Relaxed structures from a DFT study of interstitial H at the 1/2⟨110⟩ edge dislocation in Ir (Fm-3m)

They can include metastable forms and reference structures, such as a clean host or a free molecule. Learned potentials proposed many of the starting structures, and made any amorphous part.

The defect in the dipole's cell (HIr744), relaxed in PBEsol with the first 506 atoms held:
745
Lattice="42.242 0 0 0.0701 26.5451 2.3458 0 0 9.383" pbc="T T T"
Ir 2.668 1.22 0.73
Ir 16.853 1.278 0.72
Ir 5.489 1.352 0.706
Ir 8.315 1.439 0.677
Ir 11.181 1.449 0.669
Ir 14.026 1.4 0.69
Ir 28.224 7.383 0.734
Ir 30.926 7.353 0.733
Ir 33.63 7.372 0.733
Ir 36.332 7.435 0.734
Ir 25.526 7.457 0.736
Ir 39.026 7.532 0.736
Ir 22.84 7.565 0.741
Ir 41.702 7.654 0.747
Ir 36.507 0.834 0.788
Ir 39.303 0.955 0.769
Ir 42.103 1.085 0.75
Ir 20.177 7.7 0.76
Ir 2.107 7.796 0.775
Ir 17.555 7.863 0.803
Ir 4.707 7.96 0.83
Ir 7.276 8.044 0.896
Ir 9.841 8.022 0.949
Ir 12.414 8.031 0.931
Ir 14.977 8.009 0.867
Ir 6.8 3.602 1.431
Ir 9.733 3.622 1.377
Ir 12.665 3.618 1.392
Ir 37.836 3.08 1.538
Ir 40.616 3.198 1.523
Ir 1.162 3.329 1.503
Ir 18.383 3.382 1.49
Ir 3.962 3.468 1.474
Ir 15.565 3.534 1.456
Ir 26.924 9.634 1.507
Ir 29.598 9.582 1.502
Ir 32.273 9.576 1.502
Ir 34.949 9.616 1.505
Ir 24.257 9.728 1.515
Ir 37.622 9.698 1.511
Ir 40.283 9.813 1.522
Ir 0.686 9.95 1.541
Ir 21.604 9.854 1.529
Ir 37.472 16.372 1.509
Ir 40.096 16.521 1.542
Ir 35.063 2.984 1.55
Ir 18.97 10.005 1.554
Ir 3.313 10.1 1.57
Ir 5.931 10.223 1.606
Ir 13.737 10.248 1.623
Ir 16.351 10.158 1.589
Ir 8.541 10.271 1.633
Ir 11.137 10.272 1.638
Ir 0.492 16.664 1.564
Ir 3.149 16.787 1.577
Ir 5.818 16.881 1.584
Ir 8.494 16.936 1.588
Ir 11.169 16.945 1.59
Ir 13.844 16.908 1.586
Ir 8.284 5.759 2.011
Ir 11.192 5.761 1.983
Ir 14.15 5.728 2.069
Ir 17.116 5.632 2.23
Ir 5.264 5.703 2.182
Ir 30.916 5.138 2.314
Ir 25.435 5.249 2.306
Ir 28.178 5.171 2.312
Ir 33.652 5.159 2.313
Ir 36.393 5.227 2.308
Ir 39.138 5.327 2.3
Ir 22.684 5.359 2.296
Ir 41.892 5.447 2.288
Ir 19.923 5.49 2.277
Ir 2.424 5.579 2.26
Ir 33.597 11.81 2.27
Ir 36.253 11.873 2.282
Ir 38.904 11.98 2.296
Ir 41.544 12.115 2.315
Ir 1.937 12.261 2.339
Ir 38.68 18.671 2.3
Ir 41.312 18.822 2.337
Ir 40.864 25.39 2.347
Ir 1.424 25.523 2.329
Ir 4.221 25.648 2.309
Ir 7.017 25.749 2.291
Ir 15.44 25.696 2.301
Ir 9.823 25.798 2.282
Ir 12.638 25.779 2.285
Ir 17.726 12.317 2.352
Ir 4.569 12.395 2.368
Ir 15.094 12.433 2.383
Ir 7.204 12.476 2.398
Ir 9.835 12.503 2.415
Ir 12.462 12.49 2.409
Ir 1.739 18.95 2.353
Ir 4.428 19.056 2.357
Ir 7.128 19.131 2.358
Ir 15.235 19.091 2.356
Ir 9.832 19.166 2.358
Ir 12.534 19.152 2.358
Ir 38.052 25.254 2.368
Ir 6.901 1.404 3.036
Ir 12.611 1.437 3.022
Ir 9.741 1.451 3.015
Ir 35.109 0.785 3.143
Ir 37.904 0.892 3.124
Ir 40.702 1.019 3.105
Ir 1.263 1.153 3.086
Ir 18.266 1.205 3.077
Ir 4.078 1.289 3.065
Ir 15.44 1.345 3.052
Ir 26.874 7.415 3.08
Ir 29.575 7.362 3.079
Ir 32.278 7.357 3.079
Ir 34.981 7.399 3.079
Ir 24.181 7.507 3.083
Ir 37.68 7.48 3.08
Ir 21.505 7.63 3.094
Ir 40.367 7.59 3.086
Ir 0.788 7.722 3.104
Ir 18.86 7.777 3.123
Ir 3.413 7.877 3.145
Ir 37.529 14.145 3.074
Ir 40.161 14.284 3.102
Ir 0.554 14.429 3.126
Ir 3.196 14.561 3.144
Ir 16.465 14.604 3.149
Ir 0.226 21.094 3.146
Ir 2.979 21.211 3.135
Ir 5.723 21.307 3.128
Ir 13.938 21.339 3.125
Ir 8.463 21.368 3.123
Ir 11.2 21.38 3.123
Ir 16.264 7.949 3.179
Ir 5.994 8.019 3.209
Ir 13.695 8.034 3.247
Ir 5.849 14.661 3.157
Ir 8.505 14.715 3.168
Ir 11.159 14.723 3.171
Ir 13.813 14.687 3.163
Ir 39.701 20.963 3.17
Ir 8.557 8.041 3.273
Ir 11.129 8.018 3.297
Ir 8.262 3.624 3.741
Ir 11.193 3.619 3.722
Ir 19.783 3.308 3.849
Ir 2.56 3.398 3.836
Ir 5.374 3.54 3.803
Ir 16.979 3.456 3.82
Ir 14.134 3.597 3.773
Ir 28.261 9.602 3.85
Ir 30.936 9.573 3.847
Ir 33.611 9.59 3.849
Ir 33.677 2.951 3.899
Ir 36.449 3.028 3.89
Ir 39.225 3.137 3.877
Ir 42.009 3.262 3.859
Ir 25.59 9.676 3.856
Ir 36.286 9.652 3.853
Ir 22.928 9.787 3.867
Ir 38.954 9.752 3.861
Ir 20.285 9.927 3.886
Ir 41.608 9.879 3.876
Ir 2.001 10.024 3.9
Ir 17.659 10.085 3.916
Ir 4.623 10.17 3.934
Ir 38.783 16.446 3.872
Ir 41.413 16.594 3.9
Ir 1.818 16.728 3.917
Ir 4.482 16.838 3.927
Ir 7.156 16.914 3.933
Ir 9.832 16.946 3.935
Ir 12.507 16.933 3.934
Ir 15.18 16.873 3.929
Ir 40.962 23.214 3.93
Ir 1.507 23.342 3.911
Ir 4.286 23.459 3.897
Ir 7.058 23.548 3.886
Ir 15.374 23.501 3.892
Ir 9.83 23.593 3.882
Ir 12.601 23.575 3.884
Ir 15.043 10.213 3.953
Ir 7.238 10.257 3.968
Ir 9.84 10.274 3.984
Ir 12.435 10.265 3.979
Ir 38.165 23.075 3.957
Ir 9.744 5.763 4.33
Ir 6.777 5.737 4.43
Ir 12.648 5.752 4.35
Ir 15.676 5.691 4.517
Ir 24.061 5.301 4.647
Ir 37.765 5.274 4.65
Ir 21.305 5.423 4.634
Ir 40.514 5.385 4.641
Ir 1.031 5.513 4.623
Ir 3.833 5.646 4.58
Ir 18.526 5.561 4.604
Ir 34.925 11.836 4.621
Ir 37.58 11.921 4.634
Ir 37.382 18.587 4.618
Ir 5.619 25.703 4.646
Ir 14.04 25.745 4.637
Ir 8.418 25.781 4.63
Ir 11.232 25.798 4.628
Ir 29.547 5.148 4.66
Ir 32.284 5.142 4.66
Ir 26.807 5.205 4.655
Ir 35.022 5.188 4.657
Ir 40.225 12.045 4.651
Ir 0.62 12.187 4.672
Ir 19.04 12.241 4.683
Ir 3.253 12.332 4.699
Ir 5.886 12.443 4.729
Ir 16.41 12.382 4.713
Ir 13.778 12.468 4.744
Ir 39.99 18.75 4.668
Ir 0.401 18.888 4.692
Ir 3.081 19.006 4.701
Ir 5.777 19.098 4.703
Ir 13.885 19.127 4.703
Ir 8.48 19.154 4.704
Ir 11.183 19.165 4.704
Ir 36.641 25.188 4.726
Ir 39.46 25.323 4.703
Ir 42.266 25.457 4.684
Ir 2.823 25.587 4.665
Ir 16.84 25.638 4.656
Ir 8.52 12.495 4.755
Ir 11.148 12.501 4.761
Ir 42.103 1.085 5.442
Ir 2.668 1.22 5.422
Ir 16.853 1.279 5.411
Ir 5.489 1.353 5.398
Ir 8.315 1.439 5.369
Ir 11.181 1.449 5.36
Ir 14.027 1.4 5.381
Ir 28.224 7.383 5.425
Ir 30.926 7.353 5.424
Ir 33.63 7.372 5.425
Ir 36.332 7.435 5.425
Ir 25.526 7.457 5.427
Ir 39.026 7.532 5.428
Ir 22.84 7.565 5.433
Ir 41.702 7.653 5.439
Ir 36.212 14.091 5.404
Ir 38.845 14.211 5.434
Ir 36.507 0.834 5.479
Ir 39.303 0.955 5.46
Ir 20.177 7.7 5.451
Ir 2.107 7.796 5.467
Ir 17.555 7.863 5.494
Ir 4.706 7.96 5.521
Ir 41.478 14.357 5.46
Ir 1.874 14.498 5.481
Ir 4.521 14.617 5.497
Ir 7.177 14.694 5.509
Ir 9.832 14.725 5.517
Ir 12.485 14.711 5.514
Ir 15.139 14.652 5.502
Ir 38.296 20.897 5.538
Ir 41.089 21.03 5.501
Ir 1.604 21.155 5.486
Ir 4.352 21.263 5.477
Ir 7.094 21.343 5.471
Ir 15.309 21.3 5.474
Ir 9.832 21.38 5.468
Ir 12.568 21.366 5.469
Ir 7.276 8.044 5.588
Ir 9.841 8.022 5.641
Ir 12.414 8.031 5.622
Ir 14.977 8.009 5.559
Ir 15.564 3.534 6.148
Ir 6.8 3.602 6.122
Ir 9.733 3.622 6.068
Ir 12.665 3.618 6.084
Ir 35.063 2.984 6.241
Ir 37.836 3.08 6.229
Ir 40.616 3.198 6.214
Ir 1.162 3.329 6.194
Ir 18.384 3.381 6.181
Ir 3.962 3.468 6.166
Ir 26.924 9.634 6.198
Ir 29.598 9.582 6.194
Ir 32.273 9.576 6.193
Ir 34.949 9.616 6.197
Ir 24.257 9.728 6.206
Ir 37.622 9.698 6.203
Ir 40.283 9.813 6.213
Ir 0.686 9.95 6.232
Ir 21.604 9.854 6.221
Ir 18.97 10.005 6.245
Ir 37.472 16.372 6.201
Ir 40.096 16.521 6.234
Ir 2.897 23.403 6.249
Ir 5.673 23.508 6.236
Ir 13.988 23.544 6.232
Ir 8.444 23.577 6.229
Ir 11.215 23.592 6.228
Ir 3.313 10.1 6.262
Ir 5.931 10.223 6.298
Ir 13.737 10.248 6.314
Ir 16.351 10.158 6.28
Ir 8.541 10.271 6.324
Ir 11.137 10.272 6.33
Ir 0.492 16.664 6.256
Ir 3.149 16.787 6.269
Ir 5.818 16.881 6.276
Ir 8.494 16.936 6.28
Ir 11.169 16.945 6.281
Ir 13.844 16.908 6.277
Ir 39.565 23.145 6.288
Ir 0.115 23.28 6.266
Ir 8.284 5.759 6.702
Ir 11.192 5.761 6.675
Ir 14.15 5.728 6.76
Ir 17.116 5.632 6.922
Ir 5.264 5.703 6.873
Ir 30.916 5.138 7.006
Ir 25.435 5.249 6.998
Ir 28.178 5.17 7.004
Ir 33.652 5.159 7.005
Ir 36.393 5.227 7
Ir 39.138 5.327 6.992
Ir 22.684 5.359 6.987
Ir 41.892 5.447 6.98
Ir 19.923 5.49 6.968
Ir 2.424 5.579 6.952
Ir 33.597 11.81 6.962
Ir 36.253 11.873 6.973
Ir 38.904 11.98 6.988
Ir 41.544 12.115 7.006
Ir 1.936 12.261 7.031
Ir 17.726 12.317 7.043
Ir 38.68 18.671 6.992
Ir 41.312 18.822 7.029
Ir 1.739 18.95 7.044
Ir 4.428 19.056 7.048
Ir 7.128 19.131 7.049
Ir 15.235 19.091 7.048
Ir 9.832 19.166 7.05
Ir 12.534 19.152 7.049
Ir 40.864 25.39 7.039
Ir 1.424 25.523 7.02
Ir 4.221 25.648 7.001
Ir 7.017 25.749 6.983
Ir 15.441 25.696 6.992
Ir 9.823 25.798 6.973
Ir 12.638 25.779 6.977
Ir 4.569 12.395 7.059
Ir 15.094 12.433 7.075
Ir 7.204 12.476 7.089
Ir 9.835 12.503 7.106
Ir 12.462 12.49 7.101
Ir 38.052 25.254 7.06
Ir 15.44 1.345 7.743
Ir 6.901 1.405 7.728
Ir 12.611 1.437 7.714
Ir 9.741 1.451 7.706
Ir 35.109 0.785 7.834
Ir 37.904 0.892 7.816
Ir 40.702 1.019 7.797
Ir 1.264 1.153 7.778
Ir 18.266 1.205 7.769
Ir 4.078 1.289 7.756
Ir 26.874 7.415 7.772
Ir 29.575 7.362 7.77
Ir 32.278 7.357 7.77
Ir 34.981 7.399 7.771
Ir 24.181 7.507 7.775
Ir 37.68 7.48 7.772
Ir 21.505 7.63 7.786
Ir 40.367 7.59 7.777
Ir 0.788 7.722 7.796
Ir 18.86 7.777 7.815
Ir 3.413 7.877 7.837
Ir 37.529 14.145 7.766
Ir 40.161 14.284 7.794
Ir 0.554 14.429 7.817
Ir 3.196 14.561 7.835
Ir 16.465 14.604 7.841
Ir 5.849 14.661 7.849
Ir 0.226 21.094 7.838
Ir 2.979 21.211 7.827
Ir 5.723 21.307 7.819
Ir 13.938 21.339 7.817
Ir 8.463 21.368 7.815
Ir 11.2 21.38 7.814
Ir 16.264 7.949 7.87
Ir 5.994 8.019 7.9
Ir 13.695 8.034 7.938
Ir 8.505 14.715 7.86
Ir 11.159 14.723 7.863
Ir 13.813 14.687 7.855
Ir 39.701 20.963 7.862
Ir 8.558 8.041 7.964
Ir 11.129 8.018 7.988
Ir 8.262 3.625 8.433
Ir 11.194 3.619 8.413
Ir 19.783 3.308 8.541
Ir 2.56 3.398 8.527
Ir 5.374 3.54 8.494
Ir 16.979 3.456 8.511
Ir 14.134 3.597 8.465
Ir 28.261 9.602 8.542
Ir 30.935 9.573 8.539
Ir 33.611 9.59 8.54
Ir 25.59 9.676 8.547
Ir 36.286 9.652 8.545
Ir 33.677 2.951 8.591
Ir 36.449 3.028 8.582
Ir 39.225 3.137 8.568
Ir 42.009 3.262 8.551
Ir 22.928 9.787 8.558
Ir 38.954 9.752 8.553
Ir 20.285 9.927 8.577
Ir 41.608 9.879 8.567
Ir 2.001 10.024 8.591
Ir 17.659 10.085 8.608
Ir 4.623 10.17 8.625
Ir 15.043 10.213 8.644
Ir 38.783 16.446 8.564
Ir 41.413 16.594 8.592
Ir 1.818 16.728 8.609
Ir 4.482 16.838 8.619
Ir 7.156 16.914 8.624
Ir 9.832 16.946 8.627
Ir 12.507 16.933 8.625
Ir 15.18 16.873 8.62
Ir 38.165 23.075 8.649
Ir 40.962 23.214 8.622
Ir 1.507 23.342 8.603
Ir 4.286 23.459 8.588
Ir 7.058 23.548 8.577
Ir 15.374 23.501 8.583
Ir 9.83 23.593 8.574
Ir 12.601 23.575 8.575
Ir 7.238 10.257 8.659
Ir 9.84 10.274 8.675
Ir 12.435 10.265 8.671
Ir 9.744 5.764 9.022
Ir 12.648 5.752 9.041
Ir 6.776 5.737 9.122
Ir 15.676 5.691 9.209
Ir 26.807 5.205 9.347
Ir 35.022 5.188 9.348
Ir 24.061 5.301 9.339
Ir 37.765 5.274 9.342
Ir 21.305 5.423 9.326
Ir 40.515 5.385 9.332
Ir 1.031 5.513 9.315
Ir 3.833 5.646 9.271
Ir 18.526 5.561 9.295
Ir 34.925 11.836 9.313
Ir 37.58 11.921 9.326
Ir 40.225 12.045 9.342
Ir 37.382 18.586 9.31
Ir 16.84 25.638 9.348
Ir 5.619 25.703 9.337
Ir 14.04 25.745 9.329
Ir 8.418 25.781 9.322
Ir 11.232 25.798 9.319
Ir 29.547 5.148 9.351
Ir 32.284 5.142 9.352
Ir 0.62 12.187 9.363
Ir 19.04 12.241 9.374
Ir 3.253 12.332 9.39
Ir 5.886 12.443 9.421
Ir 16.41 12.382 9.404
Ir 8.52 12.495 9.446
Ir 13.777 12.468 9.436
Ir 39.99 18.75 9.36
Ir 0.401 18.888 9.384
Ir 3.081 19.006 9.393
Ir 5.777 19.098 9.395
Ir 13.885 19.127 9.395
Ir 8.48 19.154 9.395
Ir 11.183 19.165 9.395
Ir 36.641 25.188 9.417
Ir 39.46 25.323 9.395
Ir 42.266 25.457 9.375
Ir 2.823 25.587 9.356
Ir 11.148 12.501 9.452
Ir 36.212 14.091 10.096
Ir 38.845 14.211 10.126
Ir 41.478 14.357 10.152
Ir 1.874 14.498 10.172
Ir 4.521 14.617 10.188
Ir 7.177 14.694 10.201
Ir 9.832 14.725 10.209
Ir 12.485 14.711 10.206
Ir 15.139 14.652 10.194
Ir 38.296 20.897 10.23
Ir 41.089 21.03 10.192
Ir 1.604 21.155 10.178
Ir 4.352 21.263 10.168
Ir 7.094 21.343 10.162
Ir 15.309 21.3 10.166
Ir 9.832 21.38 10.16
Ir 12.568 21.366 10.161
Ir 2.897 23.403 10.941
Ir 5.673 23.508 10.928
Ir 13.988 23.544 10.924
Ir 8.444 23.577 10.92
Ir 11.215 23.592 10.92
Ir 39.565 23.145 10.979
Ir 0.115 23.28 10.957
Ir 19.673 1.135 0.741
Ir 28.088 0.744 0.798
Ir 30.893 0.714 0.808
Ir 33.715 0.757 0.807
Ir 25.29 0.852 0.777
Ir 22.484 0.993 0.759
Ir 26.75 2.996 1.545
Ir 23.972 3.107 1.53
Ir 21.182 3.238 1.513
Ir 32.25 16.242 1.456
Ir 27.052 16.293 1.48
Ir 29.655 16.252 1.458
Ir 34.857 16.269 1.476
Ir 24.436 16.41 1.516
Ir 21.811 16.567 1.547
Ir 29.518 2.933 1.552
Ir 32.288 2.929 1.553
Ir 19.172 16.71 1.567
Ir 16.514 16.827 1.579
Ir 30.962 18.492 2.146
Ir 28.393 18.495 2.181
Ir 33.53 18.465 2.181
Ir 36.094 18.517 2.242
Ir 28.288 11.822 2.272
Ir 30.942 11.793 2.265
Ir 25.635 11.898 2.286
Ir 22.989 12.017 2.301
Ir 20.355 12.164 2.324
Ir 25.828 18.546 2.252
Ir 23.235 18.719 2.308
Ir 20.594 18.867 2.338
Ir 21.042 25.439 2.336
Ir 18.239 25.575 2.32
Ir 17.924 18.993 2.352
Ir 29.525 25.05 2.411
Ir 26.696 25.136 2.376
Ir 32.417 25.089 2.428
Ir 35.238 25.138 2.397
Ir 23.859 25.292 2.356
Ir 29.636 14.02 3.026
Ir 32.262 14.016 3.025
Ir 27.003 14.075 3.048
Ir 34.894 14.052 3.045
Ir 29.487 0.72 3.149
Ir 26.689 0.792 3.134
Ir 23.888 0.922 3.113
Ir 21.079 1.064 3.096
Ir 24.37 14.18 3.081
Ir 21.741 14.329 3.109
Ir 19.108 14.478 3.131
Ir 22.162 21.008 3.148
Ir 19.423 21.141 3.137
Ir 16.675 21.254 3.13
Ir 32.307 0.729 3.155
Ir 36.876 20.834 3.235
Ir 24.918 20.859 3.159
Ir 28.07 20.77 3.446
Ir 33.903 20.768 3.397
Ir 31.019 20.75 3.468
Ir 30.953 16.244 3.8
Ir 33.552 16.248 3.809
Ir 25.744 16.339 3.844
Ir 28.359 16.256 3.811
Ir 36.164 16.312 3.837
Ir 30.903 2.923 3.899
Ir 25.363 3.047 3.883
Ir 28.134 2.957 3.896
Ir 22.578 3.171 3.869
Ir 23.125 16.492 3.878
Ir 20.494 16.641 3.904
Ir 17.844 16.772 3.92
Ir 23.726 23.122 3.941
Ir 20.932 23.264 3.918
Ir 18.149 23.391 3.903
Ir 26.558 22.936 3.965
Ir 35.345 22.944 3.997
Ir 29.542 22.884 4.061
Ir 32.451 22.907 4.06
Ir 29.673 18.505 4.5
Ir 32.247 18.478 4.502
Ir 29.616 11.802 4.613
Ir 32.269 11.796 4.613
Ir 26.961 11.854 4.624
Ir 24.31 11.953 4.638
Ir 27.119 18.481 4.561
Ir 34.811 18.477 4.556
Ir 24.545 18.644 4.628
Ir 21.671 12.088 4.657
Ir 21.92 18.796 4.672
Ir 19.262 18.933 4.692
Ir 16.58 19.045 4.7
Ir 28.108 25.071 4.744
Ir 25.278 25.207 4.71
Ir 22.447 25.368 4.691
Ir 19.639 25.508 4.674
Ir 30.97 25.07 4.77
Ir 33.829 25.101 4.758
Ir 19.672 1.135 5.433
Ir 28.319 14.042 5.381
Ir 30.947 14.017 5.369
Ir 33.577 14.027 5.379
Ir 25.686 14.117 5.412
Ir 23.055 14.255 5.441
Ir 28.087 0.745 5.489
Ir 30.892 0.713 5.498
Ir 33.714 0.756 5.497
Ir 25.291 0.852 5.468
Ir 22.484 0.993 5.451
Ir 20.425 14.404 5.466
Ir 17.788 14.545 5.486
Ir 26.302 20.771 5.508
Ir 23.534 20.941 5.503
Ir 20.787 21.076 5.484
Ir 18.044 21.2 5.479
Ir 35.391 20.796 5.663
Ir 29.597 20.763 5.802
Ir 32.466 20.753 5.792
Ir 29.655 16.249 6.149
Ir 32.251 16.243 6.148
Ir 29.519 2.932 6.244
Ir 32.289 2.93 6.245
Ir 26.75 2.996 6.236
Ir 23.973 3.106 6.222
Ir 21.182 3.238 6.205
Ir 27.051 16.29 6.171
Ir 34.857 16.269 6.167
Ir 24.431 16.403 6.205
Ir 21.809 16.567 6.238
Ir 16.76 23.451 6.243
Ir 19.171 16.709 6.258
Ir 16.513 16.826 6.27
Ir 28 22.857 6.349
Ir 25.142 23.042 6.307
Ir 36.76 23.006 6.32
Ir 22.327 23.194 6.273
Ir 19.537 23.329 6.255
Ir 31.018 22.905 6.408
Ir 33.908 22.916 6.378
Ir 30.962 18.496 6.833
Ir 25.818 18.521 6.942
Ir 28.391 18.495 6.872
Ir 33.53 18.465 6.873
Ir 36.094 18.517 6.933
Ir 28.288 11.822 6.963
Ir 30.942 11.793 6.958
Ir 25.635 11.898 6.977
Ir 22.989 12.017 6.993
Ir 20.355 12.164 7.015
Ir 23.232 18.722 7
Ir 20.591 18.865 7.03
Ir 17.923 18.993 7.043
Ir 23.855 25.292 7.049
Ir 21.042 25.439 7.028
Ir 18.238 25.575 7.011
Ir 29.526 25.05 7.106
Ir 26.696 25.129 7.069
Ir 32.414 25.085 7.113
Ir 35.239 25.14 7.089
H 26.69 20.704 7.35
Ir 29.635 14.024 7.718
Ir 32.262 14.017 7.717
Ir 27.003 14.073 7.741
Ir 34.894 14.052 7.736
Ir 29.487 0.72 7.84
Ir 32.311 0.735 7.848
Ir 26.689 0.793 7.824
Ir 23.89 0.92 7.804
Ir 21.078 1.065 7.788
Ir 24.37 14.179 7.773
Ir 21.74 14.33 7.8
Ir 19.108 14.478 7.823
Ir 22.142 21.006 7.837
Ir 19.417 21.141 7.828
Ir 16.675 21.254 7.822
Ir 24.871 20.848 7.867
Ir 36.879 20.834 7.926
Ir 33.919 20.769 8.086
Ir 28.227 20.761 8.203
Ir 31.028 20.753 8.152
Ir 30.95 16.247 8.492
Ir 33.552 16.248 8.501
Ir 25.742 16.337 8.537
Ir 28.356 16.262 8.504
Ir 36.164 16.312 8.529
Ir 30.903 2.924 8.59
Ir 25.362 3.047 8.575
Ir 28.134 2.957 8.587
Ir 22.579 3.171 8.56
Ir 23.123 16.489 8.57
Ir 20.493 16.641 8.595
Ir 17.844 16.772 8.611
Ir 23.721 23.12 8.633
Ir 20.932 23.265 8.611
Ir 18.149 23.392 8.595
Ir 26.577 22.929 8.669
Ir 32.452 22.907 8.743
Ir 35.349 22.946 8.69
Ir 29.591 22.914 8.773
Ir 27.113 18.491 9.25
Ir 29.672 18.524 9.193
Ir 32.247 18.475 9.193
Ir 34.81 18.478 9.248
Ir 29.615 11.803 9.305
Ir 32.269 11.796 9.304
Ir 26.961 11.854 9.316
Ir 24.31 11.953 9.33
Ir 21.671 12.088 9.349
Ir 24.542 18.631 9.322
Ir 21.919 18.796 9.365
Ir 19.261 18.932 9.384
Ir 16.58 19.046 9.392
Ir 28.112 25.073 9.435
Ir 33.827 25.102 9.449
Ir 25.282 25.203 9.398
Ir 22.447 25.368 9.384
Ir 19.64 25.508 9.366
Ir 30.992 25.084 9.47
Ir 28.32 14.043 10.072
Ir 30.948 14.016 10.06
Ir 33.577 14.027 10.07
Ir 25.687 14.118 10.103
Ir 23.056 14.255 10.133
Ir 20.425 14.405 10.158
Ir 17.788 14.545 10.178
Ir 23.555 20.938 10.2
Ir 20.792 21.077 10.177
Ir 18.048 21.2 10.171
Ir 26.381 20.786 10.288
Ir 35.389 20.796 10.357
Ir 29.617 20.77 10.53
Ir 32.46 20.75 10.479
Ir 19.539 23.329 10.948
Ir 16.76 23.45 10.934
Ir 27.988 22.856 11.042
Ir 25.138 23.035 10.989
Ir 36.76 23.005 11.012
Ir 22.329 23.194 10.966
Ir 31.04 22.913 11.11
Ir 33.901 22.915 11.068
